Relaxed surfaces of La4TeO5 (P-3m1)

Miller indices refer to the conventional cell with roughly a = 4.0 Å, c = 13.7 Å. A slab's termination, or an adsorbate's site, needn't be the most stable one. Unless it was free, the lattice is the bulk crystal's, which may come from another functional.

A (01-12) slab (16 La, 20 O and 4 Te atoms), relaxed in r2SCAN:
40
Lattice="4.0488 0 0 0 15.3122 0 0 0 27.263" pbc="T T F"
O 2.024 10.821 8.104
O 0 2.266 8.44
Te 0 6.049 8.482
La 0 11.852 8.777
La 2.024 3.356 8.873
La 2.024 8.676 8.938
O 2.024 13.803 9.349
La 0 0.244 9.579
O 0 9.692 9.779
O 2.024 1.33 10.207
O 0 12.301 11.074
O 2.024 4.002 11.222
La 2.024 13.414 11.785
La 0 5.076 11.915
Te 2.024 7.647 11.967
O 0 15.299 12.073
La 0 10.202 12.17
La 2.024 1.878 12.456
O 2.024 11.284 12.96
O 0 2.95 13.108
O 2.024 13.968 14.155
O 0 5.634 14.303
La 0 15.04 14.807
La 2.024 6.716 15.093
O 2.024 1.619 15.19
Te 0 9.271 15.296
La 2.024 11.842 15.349
La 0 3.504 15.478
O 0 12.916 16.041
O 2.024 4.617 16.189
O 0 0.276 17.056
O 2.024 7.226 17.484
La 2.024 1.362 17.684
O 0 3.115 17.914
La 0 8.242 18.325
La 0 13.562 18.39
La 2.024 5.066 18.486
Te 2.024 10.869 18.781
O 2.024 14.652 18.823
O 0 6.097 19.159

A (01-11) slab (32 La, 40 O and 8 Te atoms), relaxed in r2SCAN:
80
Lattice="8.0976 0 0 -2.0244 14.0563 0 0 0 29.2221" pbc="T T F"
O 2.089 3.953 8.359
O 6.006 3.951 8.352
O 0.001 0.415 8.545
La 4.05 5.073 8.772
La 1.834 1.7 8.968
La 6.262 1.698 8.963
La -0.002 4.965 8.959
Te 2.013 7.617 8.965
Te 6.083 7.608 9.002
O 4.049 1.475 9.691
O 0.068 12.258 9.717
O 3.979 12.259 9.705
O -0.003 2.819 9.834
La 0.016 9.999 10.094
La 4.032 10 10.081
La 6.072 13.104 10.517
La 2.025 13.14 10.571
O 4.048 4.8 11.115
O 6.067 10.742 11.098
O 2.029 10.752 11.166
O 1.791 0.974 11.446
O 6.303 0.972 11.448
O 0.001 5.064 11.391
La 4.051 2.511 12.046
La -0.002 2.608 12.15
La 2.051 5.819 12.233
La 6.048 5.827 12.233
Te 0.007 8.322 12.822
Te 4.041 8.32 12.817
O 2.023 13.195 12.928
O 2.112 3.557 12.957
O 5.985 3.563 12.955
O 6.074 13.065 12.984
La 6.075 10.786 13.533
La 2.021 10.822 13.553
La -0.052 14.026 13.873
La 4.1 14.023 13.875
O 0.008 11.697 14.539
O 4.04 11.691 14.536
O -0.003 1.722 14.646
O 4.052 1.777 14.576
O 2.016 5.858 14.683
O 6.082 5.864 14.686
La 2.077 3.529 15.349
La 6.022 3.532 15.347
La 0.003 6.733 15.669
La 4.047 6.769 15.69
O 4.048 4.49 16.238
O 0.002 4.36 16.294
O -0.088 13.998 16.265
O 4.137 13.992 16.267
Te 2.017 9.233 16.4
Te 6.081 9.235 16.405
La -0.026 11.736 16.989
La 4.074 11.728 16.99
La 4.051 0.89 17.072
La -0.002 0.988 17.176
O 2.258 2.525 17.776
O 5.843 2.526 17.774
O 2.024 12.491 17.831
O -0.005 6.803 18.056
O 4.055 6.813 18.124
O 6.074 12.755 18.107
La -0.001 4.415 18.651
La 4.05 4.451 18.705
La 2.009 7.556 19.128
La 6.09 7.555 19.141
O 4.052 0.68 19.388
O 0 2.023 19.531
O 1.956 5.297 19.505
O 6.143 5.296 19.517
Te 4.039 9.947 20.22
La 2.215 1.799 20.254
La 5.884 1.801 20.259
Te 0.012 9.938 20.257
La 2.027 12.59 20.263
La 6.072 12.482 20.45
O 4.048 3.083 20.677
O -0.065 13.602 20.863
O 4.116 13.604 20.87

A (01-13) slab (32 La, 40 O and 8 Te atoms), relaxed in r2SCAN with the first 30 atoms held:
80
Lattice="8.0976 0 0 -2.0244 17.2028 0 0 0 26.8218" pbc="T T F"
O 0 16.29 11.432
O 4.049 16.29 11.432
La 0 0.289 11.98
La 4.049 0.289 11.98
O 2.024 2.144 12.024
O 6.073 2.144 12.024
La 0 3.999 12.068
La 4.049 3.999 12.068
O 2.024 5.201 12.616
O 6.073 5.201 12.616
La 0 14.372 12.914
La 4.049 14.372 12.914
O 2.024 8.049 13.369
O 6.073 8.049 13.369
Te 2.024 11.817 13.411
Te 6.073 11.817 13.411
O 2.024 15.586 13.453
O 6.073 15.586 13.453
La 0 9.263 13.908
La 4.049 9.263 13.908
O 0 1.231 14.206
O 4.049 1.231 14.206
La 2.024 2.433 14.754
La 6.073 2.433 14.754
O 0 4.288 14.798
O 4.049 4.288 14.798
La 2.024 6.143 14.842
La 6.073 6.143 14.842
O 0 7.345 15.39
O 4.049 7.345 15.39
Te 2.025 7.167 7.574
O 2.023 3.529 8.042
O 6.073 3.802 8.039
La 0.087 4.764 8.334
La 3.96 4.761 8.336
O 2.023 14.154 8.901
O 6.084 14.165 8.909
La 0.009 15.296 9.301
La 4.052 15.355 9.308
O 4.095 0.141 9.459
O 8.041 0.153 9.45
La 2.021 1.794 9.499
La 6.075 1.903 9.462
O 0.012 3.025 9.957
O 4.035 3.021 9.957
La 2.035 12.226 10.165
La 6.07 12.237 10.177
Te -0.024 9.633 10.399
Te 4.076 9.631 10.391
O -0.053 5.879 10.514
O 4.102 5.877 10.515
O 0.01 13.403 10.756
O 4.047 13.41 10.756
La 2.024 7.118 10.971
La 6.074 7.111 11.152
La 2.024 16.524 15.67
La 6.073 16.517 15.851
O -0.01 10.232 16.066
O 4.051 10.225 16.065
O 2.077 0.554 16.308
O 6.02 0.555 16.307
Te 0.024 14.002 16.423
Te 4.022 14.004 16.43
La 2.027 11.398 16.645
La 6.063 11.409 16.656
O 2.012 3.407 16.865
O 6.087 3.411 16.865
La 0.004 4.638 17.323
La 4.047 4.529 17.36
O 2.081 6.28 17.372
O 6.027 6.291 17.363
La -0.009 8.338 17.521
La 4.046 8.28 17.514
O 2.014 9.47 17.913
O 6.074 9.481 17.921
La 1.937 1.668 18.487
La 6.162 1.671 18.486
O 4.049 2.631 18.783
O 0.001 2.903 18.78
Te 6.072 16.468 19.247
